Relaxed structures from a DFT study of atomic H adsorbed on Ni/Si-terminated NiSi(111) precovered with 10.4 Si per nm²

They can include metastable forms and reference structures, such as a clean host or a free molecule. Learned potentials proposed many of the starting structures, and made any amorphous part.

A slab (HNi42Si60), relaxed in rev-vdW-DF2 with the first 51 atoms held:
103
Lattice="12.2077 0 0 -3.6401 9.4845 0 0 0 25" pbc="T T F"
Si 10.925 0.632 6
Si 5.643 3.794 6
Si 0.36 6.955 6
Ni 10.224 2.833 6.214
Ni 4.942 5.995 6.214
Ni -0.341 9.156 6.214
Si 5.426 0.475 6.349
Si 0.144 3.637 6.349
Si 7.069 6.798 6.349
Si 1.746 1.488 6.425
Si 8.671 4.65 6.425
Si 3.389 7.811 6.425
Ni 3.874 2.291 6.56
Ni -1.409 5.453 6.56
Ni 5.516 8.614 6.56
Si 8.455 1.331 6.774
Si 3.172 4.492 6.774
Si -2.11 7.654 6.774
Ni 6.365 2.25 7.511
Ni 1.083 5.412 7.511
Ni 8.008 8.573 7.511
Ni -0.119 1.743 7.78
Ni 6.806 4.905 7.78
Ni 1.523 8.066 7.78
Si 9.998 2.662 8.517
Si 4.716 5.824 8.517
Si -0.567 8.985 8.517
Ni 2.372 1.702 8.731
Ni 9.297 4.863 8.731
Ni 4.015 8.025 8.731
Si 6.102 0.357 8.942
Si 4.499 2.505 8.866
Si 0.82 3.518 8.942
Si -0.783 5.667 8.866
Si 7.745 6.68 8.942
Si 6.142 8.828 8.866
Ni 8.229 1.16 9.077
Ni 2.947 4.321 9.077
Ni -2.336 7.483 9.077
Si 0.603 0.2 9.291
Si 7.528 3.361 9.291
Si 2.246 6.522 9.291
Ni 10.721 1.119 10.028
Ni 5.438 4.28 10.028
Ni 0.156 7.441 10.028
Ni 4.236 0.612 10.296
Ni -1.046 3.773 10.296
Ni 5.879 6.934 10.296
Si 2.147 1.531 11.033
Si 9.072 4.692 11.033
Si 3.789 7.854 11.033
Ni 8.356 6.906 11.233
Ni 6.678 0.565 11.279
Ni 1.43 3.737 11.264
Si 8.828 1.337 11.35
Si 3.586 4.515 11.436
Si -0.101 5.549 11.425
Si -1.708 7.689 11.382
Si 5.171 2.381 11.493
Si 6.842 8.71 11.494
Ni 0.39 0.021 11.608
Ni 7.304 3.186 11.624
Ni 2.027 6.312 11.598
Si -0.316 2.239 11.76
Si 6.588 5.405 11.819
Si 1.309 8.545 11.816
Ni 9.732 3.106 12.523
Ni 4.472 6.314 12.623
Ni -0.787 9.438 12.556
Ni -1.983 5.783 12.693
Ni 3.308 2.603 12.847
Ni 4.948 8.931 12.768
Si 8.214 6.658 13.555
Si 6.575 0.185 13.669
Si 1.291 3.424 13.651
Ni 5.765 2.473 13.841
Ni 0.357 5.651 13.765
Si 1.099 0.51 13.901
Si 9.433 1.207 13.906
Si 2.498 6.564 13.889
Ni 7.47 8.908 13.907
Ni -0.625 2.019 13.976
Si 7.874 3.428 14.005
Si 4.332 4.293 14.027
Si -1.137 7.473 14.027
Ni 6.4 5.242 14.079
Ni 1.006 8.275 14.065
Si -1.404 4.223 14.276
Si 5.603 7.459 14.405
Si 3.815 1.003 14.466
Si -3.038 8.067 15.49
Si 6.404 1.491 15.792
Si 0.938 4.688 15.807
Si 3.236 5.295 15.847
Si 0.602 2.328 15.925
Si 7.753 5.997 15.908
Si 2.256 8.703 15.907
Si 10.937 0.681 15.95
Si 9.201 4.117 15.978
Si 2.163 0.561 16.239
Si 8.75 1.818 16.159
Si 4.192 7.39 16.342
H 4.848 7.56 17.683

A slab (HNi42Si60), relaxed in rev-vdW-DF2 with the first 51 atoms held:
103
Lattice="12.2077 0 0 -3.6401 9.4845 0 0 0 25" pbc="T T F"
Si 10.925 0.632 6
Si 5.643 3.794 6
Si 0.36 6.955 6
Ni 10.224 2.833 6.214
Ni 4.942 5.995 6.214
Ni -0.341 9.156 6.214
Si 5.426 0.475 6.349
Si 0.144 3.637 6.349
Si 7.069 6.798 6.349
Si 1.746 1.488 6.425
Si 8.671 4.65 6.425
Si 3.389 7.811 6.425
Ni 3.874 2.291 6.56
Ni -1.409 5.453 6.56
Ni 5.516 8.614 6.56
Si 8.455 1.331 6.774
Si 3.172 4.492 6.774
Si -2.11 7.654 6.774
Ni 6.365 2.25 7.511
Ni 1.083 5.412 7.511
Ni 8.008 8.573 7.511
Ni -0.119 1.743 7.78
Ni 6.806 4.905 7.78
Ni 1.523 8.066 7.78
Si 9.998 2.662 8.517
Si 4.716 5.824 8.517
Si -0.567 8.985 8.517
Ni 2.372 1.702 8.731
Ni 9.297 4.863 8.731
Ni 4.015 8.025 8.731
Si 6.102 0.357 8.942
Si 4.499 2.505 8.866
Si 0.82 3.518 8.942
Si -0.783 5.667 8.866
Si 7.745 6.68 8.942
Si 6.142 8.828 8.866
Ni 8.229 1.16 9.077
Ni 2.947 4.321 9.077
Ni -2.336 7.483 9.077
Si 0.603 0.2 9.291
Si 7.528 3.361 9.291
Si 2.246 6.522 9.291
Ni 10.721 1.119 10.028
Ni 5.438 4.28 10.028
Ni 0.156 7.441 10.028
Ni 4.236 0.612 10.296
Ni -1.046 3.773 10.296
Ni 5.879 6.934 10.296
Si 2.147 1.531 11.033
Si 9.072 4.692 11.033
Si 3.789 7.854 11.033
Ni 8.361 6.903 11.235
Ni 6.688 0.571 11.283
Ni 1.425 3.737 11.267
Si 8.838 1.346 11.358
Si 3.576 4.506 11.418
Si -0.11 5.548 11.441
Si -1.706 7.689 11.39
Si 5.186 2.387 11.484
Si 6.853 8.706 11.486
Ni 0.395 0.027 11.609
Ni 7.315 3.187 11.637
Ni 2.015 6.308 11.585
Si -0.312 2.241 11.779
Si 6.581 5.391 11.782
Si 1.309 8.541 11.812
Ni 9.744 3.118 12.542
Ni 4.472 6.297 12.576
Ni -0.792 9.438 12.569
Ni -1.993 5.79 12.72
Ni 3.32 2.608 12.821
Ni 4.972 8.909 12.764
Si 8.155 6.622 13.54
Si 6.61 0.197 13.649
Si 1.311 3.405 13.673
Ni 5.826 2.495 13.84
Ni 0.355 5.674 13.774
Si 1.071 0.359 13.95
Si 9.475 1.193 13.891
Si 2.519 6.592 13.866
Ni 7.441 8.881 13.902
Ni -0.574 1.996 14.003
Si 4.3 4.282 14.031
Ni 6.377 5.178 14.023
Si 7.96 3.467 14.092
Si -1.142 7.488 14.07
Ni 1.013 8.297 14.072
Si -1.397 4.222 14.299
Si 3.991 1.05 14.386
Si 5.524 7.403 14.41
Si 8.985 7.869 15.488
Si 6.439 1.454 15.803
Si 1.035 4.769 15.758
Si 3.319 5.433 15.834
Si 2.432 8.614 15.845
Si 7.656 5.741 15.859
Si 11 0.64 15.976
Si 2.32 0.958 16.015
Si 0.537 2.457 15.995
Si 8.79 1.794 16.116
Si 9.34 4.084 16.142
Si 4.437 7.409 16.595
H 2.511 0.089 17.223

A slab (HNi42Si60), relaxed in rev-vdW-DF2 with the first 51 atoms held:
103
Lattice="12.2077 0 0 -3.6401 9.4845 0 0 0 25" pbc="T T F"
Si 10.925 0.632 6
Si 5.643 3.794 6
Si 0.36 6.955 6
Ni 10.224 2.833 6.214
Ni 4.942 5.995 6.214
Ni -0.341 9.156 6.214
Si 5.426 0.475 6.349
Si 0.144 3.637 6.349
Si 7.069 6.798 6.349
Si 1.746 1.488 6.425
Si 8.671 4.65 6.425
Si 3.389 7.811 6.425
Ni 3.874 2.291 6.56
Ni -1.409 5.453 6.56
Ni 5.516 8.614 6.56
Si 8.455 1.331 6.774
Si 3.172 4.492 6.774
Si -2.11 7.654 6.774
Ni 6.365 2.25 7.511
Ni 1.083 5.412 7.511
Ni 8.008 8.573 7.511
Ni -0.119 1.743 7.78
Ni 6.806 4.905 7.78
Ni 1.523 8.066 7.78
Si 9.998 2.662 8.517
Si 4.716 5.824 8.517
Si -0.567 8.985 8.517
Ni 2.372 1.702 8.731
Ni 9.297 4.863 8.731
Ni 4.015 8.025 8.731
Si 6.102 0.357 8.942
Si 4.499 2.505 8.866
Si 0.82 3.518 8.942
Si -0.783 5.667 8.866
Si 7.745 6.68 8.942
Si 6.142 8.828 8.866
Ni 8.229 1.16 9.077
Ni 2.947 4.321 9.077
Ni -2.336 7.483 9.077
Si 0.603 0.2 9.291
Si 7.528 3.361 9.291
Si 2.246 6.522 9.291
Ni 10.721 1.119 10.028
Ni 5.438 4.28 10.028
Ni 0.156 7.441 10.028
Ni 4.236 0.612 10.296
Ni -1.046 3.773 10.296
Ni 5.879 6.934 10.296
Si 2.147 1.531 11.033
Si 9.072 4.692 11.033
Si 3.789 7.854 11.033
Ni 8.352 6.903 11.229
Ni 6.68 0.572 11.269
Ni 1.433 3.737 11.259
Si 8.829 1.333 11.354
Si 3.582 4.497 11.425
Si -1.71 7.669 11.38
Si 5.179 2.382 11.492
Si -0.07 5.547 11.452
Si 6.839 8.709 11.49
Ni 0.388 0.017 11.608
Ni 7.31 3.184 11.623
Ni 2.047 6.326 11.613
Si -0.314 2.237 11.754
Si 6.591 5.401 11.814
Si 1.305 8.55 11.798
Ni 9.739 3.102 12.526
Ni -0.812 9.432 12.537
Ni 4.453 6.268 12.628
Ni -1.947 5.755 12.709
Ni 3.316 2.594 12.829
Ni 4.943 8.915 12.768
Si 6.555 0.159 13.648
Si 1.304 3.411 13.634
Si 8.229 6.619 13.553
Ni 5.77 2.467 13.844
Ni 0.443 5.663 13.847
Si 1.096 0.487 13.902
Si 9.437 1.193 13.91
Si 2.552 6.716 13.931
Ni 7.464 8.879 13.904
Ni -0.619 1.998 13.965
Si 7.878 3.423 14
Si -1.156 7.46 14.025
Ni 0.938 8.316 14.023
Si 4.297 4.269 14.084
Ni 6.384 5.207 14.064
Si -1.356 4.207 14.285
Si 5.629 7.417 14.374
Si 3.795 1.013 14.451
Si -3.057 8.046 15.496
Si 6.452 1.433 15.762
Si 1.078 4.638 15.806
Si 10.963 0.65 15.945
Si 0.598 2.317 15.915
Si 7.752 5.942 15.889
Si 2.115 8.69 15.929
Si 9.216 4.075 15.962
Si 3.88 7.122 15.981
Si 2.161 0.555 16.235
Si 8.781 1.771 16.18
Si 3.395 4.846 16.224
H 3.96 4.065 17.381
